Relaxed crystal structures

Ba3SnO4 (Pmn21), relaxed in HSE06:
{"group": "Pmn2_1", "cell": {"a": 10.457, "b": 5.552, "c": 5.57}, "sites": [["Ba", "2a", 0, 0.2455, 0], ["Ba", "4b", 0.2506, 0.7497, 0.0049], ["Sn", "2a", 0, 0.7542, 0.5097], ["O", "2a", 0, 0.1183, 0.4824], ["O", "2a", 0, 0.7361, 0.8738], ["O", "4b", 0.2483, 0.2386, 0.0218]]}

Ba3SnTe4 (R3m), relaxed in HSE06:
{"group": "R3m", "cell": {"a": 9.874, "c": 12.136}, "sites": [["Sn", "3a", 0, 0, 0.04], ["Te", "3a", 0, 0, 0.5105], ["Ba", "9b", 0.1654, 0.8346, 0.3407], ["Te", "9b", 0.8486, 0.1514, 0.1614]]}

Ba3SnTe4 (Cmm2), relaxed in HSE06:
{"group": "Cmm2", "cell": {"a": 9.736, "b": 13.797, "c": 4.924}, "sites": [["Ba", "2a", 0, 0, 0], ["Ba", "4c", 0.25, 0.25, 0.4851], ["Sn", "2b", 0, 0.5, 0.9302], ["Te", "4d", 0.2626, 0, 0.5082], ["Te", "4e", 0, 0.2579, 0.9819]]}

Ba2SnTe3 (P21/c), relaxed in HSE06:
{"group": "P2_1/c", "cell": {"a": 6.996, "b": 14.641, "c": 9.806, "beta": 89}, "sites": [["Sn", "4e", 0.2864, 0.0854, 0.1551], ["Ba", "4e", 0.2482, 0.0829, 0.6349], ["Ba", "4e", 0.2584, 0.7484, 0.12], ["Te", "4e", 0.7023, 0.085, 0.1267], ["Te", "4e", 0.254, 0.9258, 0.362], ["Te", "4e", 0.2461, 0.2373, 0.3678]]}

Ba4SnTe5 (I4), relaxed in HSE06:
{"group": "I4", "cell": {"a": 10.956, "c": 6.989}, "sites": [["Sn", "2a", 0, 0, 0.055], ["Te", "2a", 0, 0, 0.4785], ["Ba", "8c", 0.2001, 0.4013, 0.0263], ["Te", "8c", 0.2891, 0.0962, 0.0278]]}

Ba2Sr2SnTe5 (C2), relaxed in HSE06:
{"group": "I2", "cell": {"a": 10.742, "b": 6.85, "c": 10.728, "beta": 89.89}, "sites": [["Sn", "2a", 0, 0.05, 0], ["Te", "2a", 0, 0.4833, 0], ["Ba", "4c", 0.1977, 0.0226, 0.4003], ["Sr", "4c", 0.5993, 0.0211, 0.2021], ["Te", "4c", 0.2984, 0.0236, 0.0917], ["Te", "4c", 0.8972, 0.0227, 0.286]]}

Ba2Ca2SnTe5 (C2), relaxed in HSE06:
{"group": "I2", "cell": {"a": 10.544, "b": 6.749, "c": 10.511, "beta": 90.02}, "sites": [["Sn", "2a", 0, 0.05, 0], ["Te", "2a", 0, 0.4923, 0], ["Ba", "4c", 0.195, 0.0258, 0.3977], ["Ca", "4c", 0.6002, 0.0228, 0.2035], ["Te", "4c", 0.3082, 0.0265, 0.087], ["Te", "4c", 0.8896, 0.0252, 0.2836]]}

Ba2CaSnTe4 (P2/m), relaxed in r2SCAN:
{"group": "P2/m", "cell": {"a": 8.262, "b": 4.751, "c": 8.245, "beta": 109.34}, "sites": [["Sn", "1a", 0, 0, 0], ["Ca", "1e", 0.5, 0.5, 0], ["Ba", "1f", 0, 0.5, 0.5], ["Ba", "1g", 0.5, 0, 0.5], ["Te", "2n", 0.2432, 0.5, 0.2254], ["Te", "2m", 0.2594, 0, 0.7752]]}

Ba2MgSnTe4 (P2/m), relaxed in r2SCAN:
{"group": "P2/m", "cell": {"a": 8.141, "b": 4.675, "c": 8.131, "beta": 109.26}, "sites": [["Sn", "1a", 0, 0, 0], ["Mg", "1e", 0.5, 0.5, 0], ["Ba", "1f", 0, 0.5, 0.5], ["Ba", "1g", 0.5, 0, 0.5], ["Te", "2n", 0.2496, 0.5, 0.219], ["Te", "2m", 0.2713, 0, 0.787]]}

Ba2CaSnTe4 (R-3m), relaxed in r2SCAN:
{"group": "R-3m", "cell": {"a": 4.75, "c": 46.875}, "sites": [["Sn", "3a", 0, 0, 0], ["Ca", "3b", 0, 0, 0.5], ["Ba", "6c", 0, 0, 0.2496], ["Te", "6c", 0, 0, 0.3713], ["Te", "6c", 0, 0, 0.1294]]}

Ba2CaSnTe4 (P2/m), relaxed in HSE06:
{"group": "P2/m", "cell": {"a": 8.244, "b": 4.742, "c": 8.233, "beta": 109.34}, "sites": [["Sn", "1a", 0, 0, 0], ["Ca", "1e", 0.5, 0.5, 0], ["Ba", "1f", 0, 0.5, 0.5], ["Ba", "1g", 0.5, 0, 0.5], ["Te", "2n", 0.2426, 0.5, 0.2254], ["Te", "2m", 0.2586, 0, 0.7749]]}

Ba2CaSnTe4 (Cm), relaxed in HSE06:
{"group": "Im", "cell": {"a": 9.614, "b": 9.632, "c": 13.608, "beta": 89.41}, "sites": [["Sn", "2a", 0.037, 0, 0.018], ["Sn", "2a", 0.0309, 0, 0.5099], ["Ba", "2a", 0.5076, 0, -0.0023], ["Ba", "2a", 0.5062, 0, 0.4979], ["Ca", "4b", 0.2535, 0.2462, 0.2456], ["Ba", "4b", 0.2538, 0.2472, 0.747], ["Te", "4b", 0.2406, 0.2318, 0.0077], ["Te", "4b", 0.2379, 0.2297, 0.4896], ["Te", "2a", 0.0217, 0, 0.2368], ["Te", "2a", 0.9885, 0, 0.7298], ["Te", "2a", 0.4905, 0, 0.2481], ["Te", "2a", 0.5243, 0, 0.748]]}

Ba2CaSnTe4 (Ama2), relaxed in HSE06:
{"group": "Ama2", "cell": {"a": 9.618, "b": 13.468, "c": 9.603}, "sites": [["Ba", "4a", 0, 0, 0], ["Ba", "4b", 0.25, 0.2473, 0.2488], ["Ca", "4a", 0, 0, 0.5008], ["Sn", "4b", 0.25, 0.2446, 0.7219], ["Te", "4b", 0.25, 0.005, 0.7317], ["Te", "4b", 0.25, 0.4874, 0.765], ["Te", "8c", 0.0186, 0.2404, 0.5159]]}

Ba2CaSnTe4 (Pmc21), relaxed in HSE06:
{"group": "Pmc2_1", "cell": {"a": 4.746, "b": 9.539, "c": 13.574}, "sites": [["Sn", "2a", 0, 0.011, 0.018], ["Ba", "2a", 0, 0.5103, 0.006], ["Ca", "2b", 0.5, 0.2525, 0.2521], ["Ba", "2b", 0.5, 0.7604, 0.256], ["Te", "2b", 0.5, 0.2445, 0.0149], ["Te", "2b", 0.5, 0.7777, 0.9967], ["Te", "2a", 0, 0.0232, 0.2374], ["Te", "2a", 0, 0.4884, 0.2561]]}
